Relaxed structures from a DFT study of interstitial As in YAl3N4 (Cm)

They can include metastable forms and reference structures, such as a clean host or a free molecule. Learned potentials proposed many of the starting structures, and made any amorphous part.

A periodic cell (Al27AsN36Y9, charge -3), relaxed in r2SCAN:
73
Lattice="0 -9.8123 0 9.1326 0 5.0285 -8.6343 -4.9061 5.0669" pbc="T T T"
N 0.213 -4.949 1.403
N 0.217 -1.653 1.412
N 0.091 -8.233 1.451
Al 1.625 -8.327 2.487
Al -1.402 -8.204 2.542
Al -1.331 -4.932 2.498
Al 1.716 -4.867 2.477
Al 1.736 -1.695 2.485
Al -1.319 -1.63 2.516
N 2.771 -9.893 2.595
N 2.763 -6.549 2.563
Al 4.689 -9.82 2.674
Al 4.858 -6.572 2.689
N 2.806 -3.298 2.71
Al 4.725 -3.272 2.678
Al -5.386 -4.825 3.225
N -4.59 -9.773 3.481
N -1.396 -6.552 3.517
N -4.584 -6.436 3.528
N -1.332 -3.293 3.456
N -4.484 -3.247 3.501
Al -5.436 -11.397 3.597
N -1.42 -9.836 3.558
N 5.045 -8.196 3.58
N 5.059 -4.929 3.555
N 5.038 -1.638 3.573
Al -5.472 -8.127 3.977
N 0.969 -11.462 4.235
N 0.968 -8.203 4.231
N 0.997 -4.947 4.222
Al 6.627 -8.186 4.517
Al 6.632 -4.916 4.501
Al 6.616 -1.631 4.496
Al 0.163 -6.563 4.625
Al 0.197 -3.298 4.599
Al 0.148 -9.835 4.658
Y 3.179 -8.146 4.766
Y 3.218 -4.876 4.751
Y 3.184 -1.66 4.782
Y -2.856 -13.052 5.116
Y -8.241 -11.503 5.096
Y -3.064 -9.827 5.123
Y -8.273 -8.205 5.078
Y -3 -6.564 5.088
Y -8.256 -4.919 5.091
As -5.451 -12.238 5.833
N 3.391 -9.796 6.099
N 3.39 -6.498 6.158
N 3.424 -3.315 6.219
N -2.58 -8.19 6.437
N 6.155 -8.171 6.393
N -2.625 -4.924 6.425
N 6.188 -4.908 6.383
N 6.2 -1.6 6.379
N -2.463 -11.415 6.458
N -0.021 -6.539 6.547
N -0.029 -3.295 6.524
N 0.024 -9.787 6.566
Al 5.158 -9.774 6.785
Al 5.19 -6.567 6.803
Al 5.279 -3.224 6.779
Al -0.783 -11.424 7.192
Al 1.839 -9.752 7.19
Al -0.866 -8.182 7.173
Al 1.795 -6.545 7.204
Al -0.89 -4.921 7.168
Al 1.759 -3.246 7.181
N 1.936 -11.418 8.076
N 1.975 -8.141 8.138
N 1.944 -4.872 8.143
N -1.106 -11.462 9.089
N -1.137 -8.177 9.071
N -1.108 -4.908 9.077

A periodic cell (Al27AsN36Y9, charge -1), relaxed in r2SCAN:
73
Lattice="0 -9.8123 0 9.1326 0 5.0285 -8.6343 -4.9061 5.0669" pbc="T T T"
N -0.131 -4.812 1.326
N 0.081 -8.252 1.372
N 0.094 -1.676 1.444
As 3.348 -6.891 1.951
Al 1.637 -4.817 2.01
Al 1.685 -8.51 2.241
Al 1.814 -1.726 2.158
Al -1.365 -8.22 2.531
Al -1.41 -1.685 2.533
Al -1.445 -4.893 2.561
N -1.316 -9.856 3.529
N -1.247 -6.574 3.472
N 4.746 -1.636 3.48
N 4.976 -8.253 3.55
N 5.027 -4.783 3.583
N -1.373 -3.284 3.588
N -4.633 -9.813 3.846
N -4.772 -13.056 3.896
N -4.647 -6.554 3.943
N 1.164 -4.922 3.895
N 1.14 -8.298 4.04
N 7.203 -6.545 4.013
N 1.224 -1.693 4.026
Al -5.677 -11.378 4.145
Al -5.511 -8.214 4.448
Al 0.351 -6.586 4.478
Al -5.547 -4.935 4.462
Al 0.3 -3.325 4.526
Al 6.364 -1.639 4.502
Al 0.301 -9.883 4.564
Al 6.467 -8.279 4.64
Al 6.499 -4.786 4.698
Y 3.221 -4.984 4.786
Y 3.222 -8.154 4.86
Y -8.547 -8.129 5.043
Y -8.525 -11.449 5.125
Y -2.735 -6.542 5.059
Y -8.562 -4.986 5.093
Y 3.193 -1.669 5.062
Y -2.914 -12.987 5.23
Y -2.813 -9.891 5.157
N -6.429 -10.93 5.759
N 3.396 -9.755 6.282
N 3.357 -6.551 6.268
N 3.369 -3.409 6.266
N -2.105 -11.432 6.441
N -2.549 -8.181 6.396
N -2.557 -4.909 6.411
N 0.173 -9.735 6.522
N 0.106 -6.556 6.505
N 0.183 -3.404 6.502
N 6.001 -1.664 6.497
N -5.827 -8.19 6.594
N 6.066 -8.188 6.556
N -5.872 -5.076 6.563
N 6.006 -4.917 6.603
Al 5.082 -9.796 7.073
Al -0.837 -8.174 7.144
Al 5.032 -6.554 7.102
Al -0.838 -4.931 7.146
Al 5.018 -3.321 7.109
Al -0.439 -11.471 7.176
Al 1.894 -9.731 7.367
Al 1.901 -6.56 7.421
Al 1.901 -3.4 7.383
Al -3.968 -8.173 7.576
Al -3.99 -4.924 7.571
Al -3.086 -11.39 7.974
N 1.794 -11.468 8.152
N 2.049 -8.175 8.428
N 2.008 -4.965 8.458
N -1.312 -8.103 9.04
N -1.326 -4.96 9.052

A periodic cell (Al27AsN36Y9, charge +1), relaxed in r2SCAN:
73
Lattice="0 -9.8123 0 9.1326 0 5.0285 -8.6343 -4.9061 5.0669" pbc="T T T"
N -0.267 -8.238 1.308
N 0.014 -4.904 1.355
N 0.029 -1.67 1.373
Al 1.748 -4.889 2.033
Al 1.75 -1.668 2.074
Al 1.237 -8.546 2.283
Al -1.414 -4.909 2.519
Al -1.417 -1.656 2.531
Al -1.524 -8.188 2.641
N -1.327 -6.52 3.542
N 4.911 -4.91 3.487
N -1.293 -3.291 3.509
N 4.869 -1.647 3.499
N -1.361 -9.87 3.577
N 5.093 -8.179 3.741
N 1.234 -11.437 3.936
N -4.693 -9.765 3.869
N -4.716 -6.474 3.943
N 1.264 -4.968 3.9
N -4.722 -3.23 3.859
N 7.265 -6.505 4.021
N 7.21 -0.059 3.988
N 0.993 -8.264 4.058
Al -5.616 -11.375 4.175
Al -5.642 -4.856 4.33
Al -5.541 -8.141 4.42
Al 0.365 -3.3 4.433
Al 0.295 -6.555 4.508
Al 0.244 -9.883 4.6
Al 6.41 -1.746 4.641
Al 6.446 -4.811 4.651
Y 3.155 -8.139 4.785
Al 6.581 -8.175 4.874
Y 3.242 -4.913 4.932
Y 3.216 -1.595 4.957
Y -2.815 -13.066 5.148
Y -8.469 -11.463 5.102
Y -8.561 -8.195 5.064
Y -2.828 -6.492 5.137
Y -2.875 -9.875 5.171
N -6.186 -11.271 6.001
N -6.333 -14.644 6.23
N 3.355 -9.716 6.236
N 3.355 -6.58 6.252
N 3.405 -3.264 6.253
N -2.245 -11.476 6.439
N -2.539 -8.176 6.401
N -2.334 -4.877 6.428
N 0.24 -3.294 6.421
N 0.149 -9.77 6.537
N 0.151 -6.577 6.496
N 6.006 -4.895 6.545
N 6.004 -1.626 6.537
N -5.833 -8.158 6.554
N 5.984 -8.149 6.678
As -5.243 -12.713 6.767
Al -0.534 -11.457 7.122
Al 5.013 -9.761 7.088
Al -0.832 -8.177 7.14
Al 4.999 -6.528 7.123
Al -0.603 -4.909 7.058
Al 5.051 -3.263 7.092
Al 1.925 -3.274 7.344
Al 1.896 -9.725 7.378
Al 1.899 -6.568 7.389
Al -3.953 -8.175 7.576
Al -3.022 -11.473 8.05
Al -3.087 -4.892 8.048
N 1.886 -11.419 8.236
N 1.922 -4.895 8.3
N 2.008 -8.147 8.434
N -1.337 -8.173 9.052
Y 0.565 -4.981 10.055

A periodic cell (Al27AsN36Y9, charge +3), relaxed in r2SCAN:
73
Lattice="0 -9.8123 0 9.1326 0 5.0285 -8.6343 -4.9061 5.0669" pbc="T T T"
N -0.324 -8.168 1.199
N 0.143 -4.948 1.338
N 0.142 -1.578 1.34
Al 1.255 -8.168 2.071
Al 1.824 -4.9 2.081
Al 1.824 -1.617 2.081
Al -1.327 -11.409 2.472
Al -1.326 -4.923 2.47
Al -1.522 -8.166 2.57
N -1.15 -3.259 3.38
N -1.284 -9.818 3.511
N -1.282 -6.513 3.509
N 4.862 -4.876 3.486
N 4.862 -1.65 3.486
N 4.947 -8.17 3.603
N 1.321 -11.396 3.918
N -4.704 -9.822 3.946
N 1.155 -8.165 3.892
N -4.703 -6.512 3.944
N 1.321 -4.933 3.917
N -4.7 -13.073 4.005
N 7.155 -6.5 3.959
N 7.156 -0.024 3.958
Al -5.644 -11.403 4.22
Al -5.643 -4.932 4.215
Al -5.545 -8.167 4.441
Al 0.467 -3.26 4.371
Al 0.348 -9.808 4.479
Al 0.349 -6.524 4.477
Al 6.408 -4.779 4.617
Al 6.405 -1.744 4.617
Al 6.497 -8.169 4.808
Y 3.18 -8.17 4.891
Y 3.264 -4.899 4.999
Y -2.565 -3.263 5.03
Y 3.264 -1.623 5.001
Y -2.792 -9.832 5.112
Y -8.533 -8.17 5.106
Y -2.79 -6.508 5.109
N -6.235 -14.482 6.263
As -4.978 -13.079 6.325
N -6.228 -11.669 6.261
N 3.365 -9.763 6.296
N 3.365 -6.574 6.293
N -2.338 -11.467 6.389
N -2.526 -8.169 6.407
N -2.339 -4.874 6.388
N 0.213 -3.263 6.378
N 3.443 -3.262 6.371
N 0.163 -9.76 6.466
N -5.804 -8.166 6.536
N 0.163 -6.577 6.464
N 6.046 -4.895 6.548
N 6.045 -1.626 6.549
N 5.948 -8.167 6.641
Al -0.61 -11.427 7.019
Al -0.61 -4.911 7.019
Al 5.017 -9.794 7.127
Al -0.819 -8.169 7.134
Al 5.018 -6.541 7.124
Al 5.123 -3.261 7.099
Al 1.889 -3.263 7.348
Al 1.882 -9.745 7.393
Al 1.883 -6.593 7.391
Al -3.969 -8.169 7.547
Al -3.112 -11.428 8.006
Al -3.112 -4.911 8.005
N 1.904 -11.433 8.287
N 1.903 -4.905 8.287
N 1.998 -8.168 8.445
N -1.309 -8.167 9.057
Y 0.514 -11.406 10.011
Y 0.515 -4.927 10.011

A periodic cell (Al27AsN36Y9, charge -2, atomic moments summing to 0.4 μB), relaxed in r2SCAN:
73
Lattice="0 -9.8123 0 9.1326 0 5.0285 -8.6343 -4.9061 5.0669" pbc="T T T"
N 0.221 -4.952 1.39
N 0.222 -1.658 1.4
N 0.104 -8.239 1.46
Al 1.64 -8.331 2.492
Al -1.386 -8.206 2.54
Al -1.319 -4.927 2.491
Al 1.713 -4.883 2.472
Al 1.735 -1.694 2.479
Al -1.31 -1.639 2.51
N 2.772 -9.9 2.586
N 2.762 -6.551 2.565
N 2.803 -3.308 2.561
Al 4.683 -9.818 2.671
Al 4.854 -6.576 2.69
Al 4.717 -3.276 2.672
Al -5.393 -4.837 3.24
N -1.394 -9.843 3.546
N -4.592 -9.739 3.533
N -1.366 -6.549 3.501
N -1.326 -3.296 3.457
N -4.499 -3.249 3.503
Al -5.446 -11.39 3.617
N 5.036 -8.198 3.589
N -4.577 -6.457 3.583
N 5.048 -4.926 3.553
N 5.028 -1.646 3.566
Al -5.473 -8.112 3.825
N 0.988 -11.475 4.232
N 0.989 -8.207 4.243
N 1.017 -4.94 4.223
Al 6.618 -8.186 4.524
Al 6.616 -4.923 4.504
Al 6.599 -1.625 4.5
Al 0.185 -6.562 4.615
Al 0.199 -3.3 4.606
Al 0.169 -9.842 4.651
Y 3.189 -8.137 4.787
Y 3.224 -4.884 4.766
Y 3.19 -1.635 4.789
Y -2.861 -13.053 5.115
Y -8.253 -11.522 5.098
Y -2.997 -9.854 5.116
Y -8.316 -8.207 5.068
Y -2.925 -6.543 5.084
Y -8.271 -4.911 5.091
As -5.45 -12.239 5.836
N 3.396 -9.79 6.135
N 3.402 -6.487 6.204
N 3.418 -3.303 6.207
N -2.614 -8.193 6.413
N 6.155 -8.17 6.411
N -2.622 -4.914 6.433
N 6.18 -4.909 6.396
N 6.188 -1.594 6.394
N -2.458 -11.429 6.468
N -0.041 -6.54 6.54
N -0.023 -3.295 6.529
N 0.008 -9.786 6.561
Al 5.17 -9.771 6.809
Al 5.212 -6.56 6.824
Al 5.267 -3.222 6.782
Al -0.783 -11.434 7.202
Al 1.812 -9.76 7.189
Al -0.891 -8.184 7.165
Al 1.764 -6.527 7.204
Al -0.893 -4.909 7.177
Al 1.763 -3.241 7.184
N 1.931 -11.41 8.083
N 1.954 -8.134 8.145
N 1.938 -4.872 8.149
N -1.118 -11.463 9.096
N -1.16 -8.178 9.069
N -1.121 -4.909 9.083

A periodic cell (Al27AsN36Y9, atomic moments summing to 0.6 μB), relaxed in r2SCAN:
73
Lattice="0 -9.8123 0 9.1326 0 5.0285 -8.6343 -4.9061 5.0669" pbc="T T T"
N -0.138 -8.231 1.318
N -0.096 -4.835 1.35
N -0.043 -1.728 1.392
As 3.417 -7.145 1.903
Al 1.643 -4.795 2.029
Al 1.709 -1.682 2.068
Al 1.476 -8.534 2.179
Al -1.449 -8.204 2.599
Al -1.46 -4.899 2.55
Al -1.453 -1.689 2.559
N -1.301 -6.547 3.52
N 4.963 -4.859 3.506
N 4.861 -1.659 3.528
N -1.355 -9.863 3.557
N -1.378 -3.303 3.586
N 5.093 -8.189 3.683
N -4.795 -13.055 3.898
N -4.676 -9.796 3.87
N -4.701 -6.505 3.936
N 1.216 -4.946 3.891
N 1.2 -1.664 3.945
N 1.073 -8.286 3.978
N 7.25 -6.507 4.031
N 7.219 -0.073 3.989
Al -5.67 -11.37 4.169
Al -5.529 -8.167 4.437
Al -5.665 -4.907 4.417
Al 0.271 -9.878 4.55
Al 0.326 -6.586 4.47
Al 0.313 -3.312 4.475
Al 6.465 -4.811 4.673
Al 6.412 -1.753 4.654
Y 3.194 -8.17 4.789
Al 6.562 -8.181 4.821
Y 3.232 -4.947 4.868
Y -8.559 -8.176 5.024
Y 3.185 -1.636 4.968
Y -8.505 -11.432 5.123
Y -2.804 -6.496 5.104
Y -8.553 -5.008 5.08
Y -2.905 -13.03 5.237
Y -2.845 -9.901 5.176
N -6.36 -11.055 5.904
N 3.383 -9.755 6.239
N 3.359 -6.588 6.234
N -6.337 -5.01 6.239
N 3.395 -3.325 6.245
N -2.1 -11.46 6.434
N -2.543 -8.171 6.384
N -2.346 -4.89 6.426
N 0.259 -3.343 6.442
N 0.186 -9.74 6.504
N 0.157 -6.594 6.475
N -5.851 -8.156 6.572
N 6.016 -8.168 6.649
N 5.983 -4.907 6.572
N 5.983 -1.659 6.557
Al -0.421 -11.458 7.14
Al 5.039 -9.786 7.092
Al -0.829 -8.183 7.123
Al 5.001 -6.545 7.117
Al -0.611 -4.931 7.074
Al 5.015 -3.296 7.125
Al 1.909 -9.722 7.356
Al 1.91 -6.581 7.385
Al 1.934 -3.336 7.358
Al -3.95 -8.161 7.573
Al -3.007 -11.442 7.995
Al -3.106 -4.92 8.044
N 1.824 -11.438 8.193
N 1.918 -4.942 8.332
N 2.042 -8.167 8.418
N -1.329 -8.167 9.038

A periodic cell (Al27AsN36Y9, charge +2, atomic moments summing to 0.6 μB), relaxed in r2SCAN:
73
Lattice="0 -9.8123 0 9.1326 0 5.0285 -8.6343 -4.9061 5.0669" pbc="T T T"
N -0.4 -8.169 1.172
N 0.089 -4.916 1.337
N 0.089 -1.611 1.341
Al 1.198 -8.168 2.066
Al 1.784 -4.902 2.065
Al 1.784 -1.619 2.066
Al -1.366 -11.426 2.483
Al -1.365 -4.907 2.481
Al -1.538 -8.167 2.611
N -1.21 -3.261 3.431
N -1.301 -9.831 3.524
N -1.3 -6.503 3.522
N 4.892 -4.892 3.474
N 4.892 -1.636 3.475
N 5.113 -8.17 3.743
N 1.296 -11.398 3.907
N -4.71 -9.834 3.944
N 1.098 -8.166 3.889
N -4.709 -6.499 3.943
N 1.295 -4.932 3.906
N -4.682 -3.26 3.879
Al -5.625 -11.451 4.236
Al -5.624 -4.883 4.234
Al -5.537 -8.167 4.437
Al 0.427 -3.26 4.391
Al 0.33 -9.814 4.484
Al 0.331 -6.519 4.483
Al 6.433 -4.783 4.62
Al 6.432 -1.742 4.621
Y 3.2 -8.168 4.804
Al 6.629 -8.169 4.897
Y 3.261 -4.913 4.952
Y 3.261 -1.608 4.954
Y -2.693 -13.075 5.057
Y -2.806 -9.847 5.127
Y -8.535 -8.169 5.076
Y -2.805 -6.492 5.125
N -6.313 -14.526 6.209
N -6.309 -11.623 6.208
N 3.368 -9.739 6.253
N 3.368 -6.596 6.251
N 3.432 -3.262 6.274
N -2.317 -11.479 6.407
N -2.522 -8.169 6.394
N -2.318 -4.862 6.407
N 0.236 -3.262 6.383
N 0.17 -9.757 6.462
N -5.815 -8.167 6.537
N 0.17 -6.579 6.46
N 6.032 -4.898 6.532
N 6.031 -1.623 6.532
As -5.082 -13.076 6.631
N 5.952 -8.167 6.697
Al -0.58 -11.433 7.03
Al -0.58 -4.904 7.03
Al 5.006 -9.791 7.121
Al -0.813 -8.168 7.121
Al 5.008 -6.543 7.12
Al 5.088 -3.261 7.079
Al 1.921 -3.261 7.317
Al 1.904 -9.742 7.371
Al 1.905 -6.593 7.37
Al -3.95 -8.169 7.553
Al -3.044 -11.456 8.045
Al -3.045 -4.884 8.044
N 1.927 -11.432 8.252
N 1.927 -4.903 8.252
N 2.015 -8.167 8.431
N -1.401 -11.373 9.03
N -1.308 -8.168 9.04
N -1.4 -4.964 9.03
Y 0.582 -11.393 10.011
Y 0.582 -4.945 10.012

A periodic cell (Al27AsN36Y9, charge -1), relaxed in r2SCAN:
73
Lattice="0 -9.8123 0 9.1326 0 5.0285 -8.6343 -4.9061 5.0669" pbc="T T T"
N 0.165 -8.125 1.121
N 0.158 -1.691 1.162
N 0.179 -4.837 1.276
Al 1.998 -8.209 1.729
Al 2.062 -4.938 1.795
Al 1.99 -1.627 1.768
Al -1.48 -8.189 2.133
Al -1.558 -4.926 2.183
Al -1.503 -1.655 2.154
Al 4.517 -3.233 2.53
N -1.324 -9.832 3.028
N -1.306 -6.56 3.111
Al 0.458 -3.365 3.128
N -1.348 -3.298 3.122
Al 0.487 -6.591 3.335
N 4.577 -8.143 3.438
N 1.36 -8.204 3.474
N 4.526 -4.9 3.468
N 1.291 -1.748 3.52
N 4.489 -1.59 3.521
Al 0.429 -9.895 3.602
N 1.33 -4.966 3.598
N -4.379 -9.789 4.049
N -4.395 -6.527 4.032
N -4.416 -3.257 4.02
N 6.892 -9.772 4.215
N 6.94 -6.499 4.209
N 6.865 -3.23 4.23
Al -5.276 -11.426 4.509
Al -5.276 -8.163 4.545
Al -5.297 -4.899 4.509
Al 6.098 -8.137 4.592
Al 6.073 -4.882 4.586
Al 6.05 -1.589 4.625
Y 2.888 -11.394 5.093
Y -2.378 -9.731 5.076
Y 3.026 -8.204 5.083
Y -2.423 -6.535 5.068
Y 2.991 -4.894 5.073
Y -2.451 -3.234 5.055
As 0.434 -8.999 5.806
N -5.687 -11.46 6.407
N -2.516 -11.389 6.435
N 3.409 -9.816 6.45
N 3.243 -6.537 6.41
N -5.69 -4.92 6.41
N -2.522 -4.885 6.441
N 3.242 -3.236 6.399
N 5.861 -11.457 6.534
N -5.718 -8.18 6.454
N -2.644 -8.11 6.506
N 5.86 -8.138 6.511
N 5.807 -4.902 6.511
Al 4.965 -3.246 7.144
Al 5.082 -9.803 7.182
Al 4.964 -6.541 7.156
N 0.04 -13.04 7.448
Al -1.019 -11.453 7.514
Al -4.047 -11.431 7.536
Al -1.117 -8.016 7.541
Al -1.01 -4.849 7.521
Al -4.049 -14.699 7.557
N 0.012 -9.774 7.609
Al 1.935 -13.063 7.719
Al 2.089 -9.764 7.736
N 0.019 -6.456 7.651
Al 1.925 -6.526 7.718
N 2.264 -11.415 8.617
N 2.277 -8.146 8.646
N 2.253 -4.88 8.62
Y 0.433 -8.184 9.824
Y 0.48 -11.379 9.882
Y 0.44 -4.927 9.871

A periodic cell (Al27AsN36Y9, charge -3), relaxed in r2SCAN:
73
Lattice="0 -9.8123 0 9.1326 0 5.0285 -8.6343 -4.9061 5.0669" pbc="T T T"
N 0.257 -4.947 1.402
N 0.264 -1.598 1.404
N 0.037 -8.176 1.498
N 2.789 -3.274 2.423
Al 1.658 -8.179 2.49
Al -1.298 -4.911 2.493
Al 1.745 -4.896 2.517
Al -1.294 -1.637 2.492
Al 1.75 -1.65 2.525
Al -1.41 -8.177 2.576
Al 4.696 -9.794 2.694
Al 4.694 -6.562 2.692
Al 4.69 -3.272 2.709
N 2.787 -9.892 2.817
N 2.785 -6.465 2.8
N -4.362 -3.281 3.303
N -1.297 -3.272 3.444
N -1.398 -9.846 3.533
N -1.405 -6.511 3.539
N -4.6 -9.834 3.629
N 5.05 -8.178 3.613
N -4.615 -6.541 3.614
N 5.043 -4.906 3.583
N 5.04 -1.639 3.587
Al -5.416 -11.574 3.687
Al -5.418 -4.798 3.683
N 0.996 -11.463 4.27
N 0.939 -8.176 4.262
N 0.99 -4.896 4.264
Al 6.633 -4.937 4.482
Al 6.632 -1.608 4.482
Al 0.169 -9.828 4.635
Al 6.612 -8.179 4.559
Al 0.164 -6.528 4.639
Al 0.192 -3.273 4.629
Y 3.166 -8.175 4.745
Y 3.209 -11.345 4.838
Y 3.199 -4.993 4.819
Y -2.891 -13.088 5.062
Y -8.221 -11.52 5.101
Y -2.95 -9.827 5.121
Y -8.296 -8.179 5.104
Y -2.967 -6.534 5.117
Y -8.221 -4.836 5.104
As -5.654 -13.092 5.618
N 3.401 -3.27 6.074
N 3.421 -9.696 6.302
N 3.414 -6.638 6.277
N -2.608 -11.459 6.45
N -2.634 -8.176 6.443
N -2.606 -4.906 6.45
N 6.228 -4.933 6.351
N 6.229 -1.617 6.352
N -0.048 -13.086 6.54
N 6.118 -8.18 6.483
N -0.063 -9.816 6.559
N -0.057 -6.541 6.563
Al 5.247 -3.276 6.63
Al 5.249 -9.876 6.871
Al 5.235 -6.485 6.86
Al 1.798 -3.273 7.141
Al -0.889 -11.469 7.192
Al 1.731 -9.829 7.23
Al -0.905 -8.176 7.181
Al 1.738 -6.527 7.227
Al -0.888 -4.891 7.193
N 1.962 -11.459 8.083
Al 3.708 -8.196 8.118
N 1.958 -4.896 8.085
N 1.893 -8.178 8.181
N -1.103 -11.471 9.094
N -1.129 -8.177 9.086
N -1.105 -4.885 9.095

A periodic cell (Al27AsN36Y9, charge +3), relaxed in HSE06:
73
Lattice="0 -9.8123 0 9.1326 0 5.0285 -8.6343 -4.9061 5.0669" pbc="T T T"
N -0.337 -8.169 1.199
N 0.133 -4.936 1.335
N 0.133 -1.591 1.337
Al 1.254 -8.166 2.052
Al 1.814 -4.88 2.077
Al 1.815 -1.638 2.077
Al -1.324 -11.41 2.478
Al -1.324 -4.927 2.477
Al -1.517 -8.169 2.583
N -1.16 -3.262 3.388
N -1.283 -9.823 3.524
N -1.282 -6.513 3.522
N 4.858 -4.882 3.5
N 4.857 -1.647 3.501
N 5 -8.17 3.66
N 1.336 -11.399 3.917
N -4.707 -9.823 3.942
N 1.172 -8.164 3.873
N -4.707 -6.51 3.942
N 1.334 -4.928 3.917
N 7.18 -6.485 3.965
N 7.179 -0.037 3.966
N -4.73 -13.073 4.123
Al -5.688 -11.373 4.201
Al -5.688 -4.962 4.199
Al -5.551 -8.167 4.437
Al 0.467 -3.258 4.365
Al 0.356 -9.804 4.473
Al 0.356 -6.527 4.472
Al 6.415 -4.784 4.615
Al 6.415 -1.739 4.616
Al 6.517 -8.168 4.826
Y 3.197 -8.168 4.87
Y 3.268 -4.894 5.014
Y 3.268 -1.628 5.015
Y -2.797 -9.837 5.115
Y -8.54 -8.169 5.093
Y -2.796 -6.501 5.113
Y -2.514 -3.264 5.076
N -6.256 -14.485 6.208
As -5.012 -13.076 6.204
N -6.251 -11.664 6.207
N 3.365 -9.756 6.282
N 3.365 -6.579 6.281
N -2.326 -11.454 6.403
N -2.534 -8.169 6.396
N -2.327 -4.886 6.403
N 0.205 -3.261 6.366
N 3.459 -3.262 6.409
N 0.165 -9.746 6.452
N -5.81 -8.167 6.529
N 0.165 -6.588 6.452
N 6.046 -4.895 6.56
N 6.045 -1.626 6.56
N 5.954 -8.167 6.665
Al -0.593 -11.41 7.034
Al -0.593 -4.925 7.035
Al 5.015 -9.788 7.124
Al -0.826 -8.167 7.124
Al 5.014 -6.546 7.124
Al 5.148 -3.261 7.096
Al 1.874 -3.263 7.339
Al 1.876 -9.732 7.373
Al 1.876 -6.607 7.372
Al -3.95 -8.17 7.563
Al -3.108 -11.446 8.018
Al -3.109 -4.894 8.018
N 1.871 -11.426 8.262
N 1.869 -4.913 8.263
N 1.994 -8.169 8.442
N -1.312 -8.167 9.051
Y 0.526 -11.403 10.022
Y 0.525 -4.934 10.024

A periodic cell (Al27AsN36Y9, charge +2, net moment 1 μB), relaxed in HSE06:
73
Lattice="0 -9.8123 0 9.1326 0 5.0285 -8.6343 -4.9061 5.0669" pbc="T T T"
N -0.407 -8.17 1.171
N 0.089 -4.919 1.329
N 0.089 -1.608 1.332
Al 1.178 -8.167 2.067
Al 1.78 -4.9 2.062
Al 1.781 -1.62 2.063
Al -1.36 -4.912 2.481
Al -1.36 -1.615 2.482
Al -1.54 -8.17 2.612
N -1.21 -3.263 3.431
N -1.301 -9.833 3.529
N -1.3 -6.507 3.527
N 4.893 -4.891 3.482
N 4.893 -1.636 3.483
N 5.111 -8.17 3.746
N 1.303 -11.396 3.906
N -4.706 -9.835 3.947
N 1.11 -8.165 3.89
N -4.706 -6.496 3.947
N 1.302 -4.933 3.905
N -4.675 -3.26 3.885
Al -5.63 -11.451 4.227
Al -5.629 -4.88 4.226
Al -5.538 -8.166 4.435
Al 0.43 -3.259 4.384
Al 0.334 -9.812 4.484
Al 0.334 -6.52 4.483
Al 6.436 -4.782 4.625
Al 6.436 -1.74 4.625
Y 3.204 -8.168 4.809
Al 6.624 -8.167 4.898
Y 3.264 -4.915 4.953
Y 3.265 -1.608 4.954
Y -2.688 -13.075 5.059
Y -2.805 -9.848 5.129
Y -8.535 -8.17 5.075
Y -2.803 -6.49 5.127
N -6.316 -14.506 6.209
N -6.312 -11.64 6.208
N 3.367 -9.741 6.249
N 3.367 -6.594 6.248
N 3.432 -3.262 6.269
N -2.32 -11.478 6.405
N -2.524 -8.169 6.388
N -2.321 -4.861 6.405
N 0.236 -3.261 6.378
N 0.171 -9.755 6.462
N -5.82 -8.166 6.537
N 0.171 -6.579 6.461
N 6.034 -4.898 6.536
N 6.032 -1.624 6.536
As -5.1 -13.074 6.616
N 5.95 -8.166 6.7
Al -0.579 -11.431 7.026
Al -0.58 -4.903 7.026
Al 5.005 -9.793 7.121
Al -0.815 -8.167 7.122
Al 5.004 -6.541 7.121
Al 5.088 -3.261 7.08
Al 1.922 -3.264 7.314
Al 1.906 -9.745 7.37
Al 1.906 -6.595 7.371
Al -3.94 -8.17 7.56
Al -3.041 -11.457 8.046
Al -3.042 -4.883 8.045
N 1.92 -11.435 8.254
N 1.92 -4.904 8.255
N 2.012 -8.169 8.433
N -1.397 -11.375 9.032
N -1.304 -8.167 9.044
N -1.398 -4.959 9.032
Y 0.579 -11.397 10.012
Y 0.578 -4.942 10.013

A periodic cell (Al27AsN36Y9, charge +1), relaxed in HSE06:
73
Lattice="0 -9.8123 0 9.1326 0 5.0285 -8.6343 -4.9061 5.0669" pbc="T T T"
N -0.275 -8.234 1.309
N 0.016 -4.905 1.348
N 0.031 -1.659 1.364
Al 1.751 -4.894 2.026
Al 1.752 -1.663 2.065
Al 1.213 -8.56 2.294
Al -1.406 -4.911 2.519
Al -1.41 -1.653 2.528
Al -1.527 -8.187 2.644
N -1.329 -6.52 3.549
N 4.911 -4.912 3.494
N -1.291 -3.289 3.507
N 4.871 -1.651 3.506
N -1.361 -9.869 3.58
N 5.087 -8.182 3.74
N 1.242 -11.43 3.929
N -4.689 -9.764 3.87
N -4.714 -6.47 3.949
N 1.273 -4.969 3.895
N -4.714 -3.228 3.864
N 7.265 -6.509 4.021
N 7.211 -0.055 3.986
N 0.998 -8.265 4.067
Al -5.621 -11.373 4.169
Al -5.646 -4.851 4.327
Al -5.542 -8.14 4.418
Al 0.373 -3.297 4.422
Al 0.299 -6.552 4.508
Al 0.244 -9.885 4.606
Al 6.414 -1.745 4.645
Al 6.45 -4.81 4.655
Y 3.157 -8.139 4.787
Al 6.573 -8.176 4.875
Y 3.246 -4.915 4.932
Y 3.22 -1.597 4.957
Y -2.808 -13.066 5.145
Y -8.469 -11.465 5.103
Y -8.56 -8.19 5.067
Y -2.826 -6.492 5.139
Y -2.872 -9.876 5.169
N -6.19 -11.295 5.997
N -6.332 -14.617 6.23
N 3.353 -9.719 6.23
N 3.352 -6.578 6.249
N 3.408 -3.265 6.248
N -2.254 -11.475 6.437
N -2.541 -8.177 6.396
N -2.336 -4.877 6.424
N 0.243 -3.292 6.413
N 0.147 -9.77 6.544
N 0.153 -6.577 6.497
N 6.006 -1.625 6.541
N -5.836 -8.159 6.554
N 6.008 -4.896 6.55
N 5.979 -8.147 6.683
As -5.261 -12.73 6.763
Al -0.537 -11.459 7.117
Al 5.009 -9.763 7.088
Al -0.835 -8.174 7.142
Al 4.994 -6.524 7.126
Al -0.602 -4.907 7.054
Al 5.052 -3.262 7.092
Al 1.929 -3.276 7.34
Al 1.898 -9.728 7.377
Al 1.901 -6.57 7.392
Al -3.945 -8.177 7.582
Al -3.088 -4.894 8.045
Al -3.021 -11.476 8.051
N 1.88 -11.423 8.237
N 1.915 -4.896 8.304
N 2.004 -8.15 8.438
N -1.332 -8.173 9.056
Y 0.563 -4.97 10.055
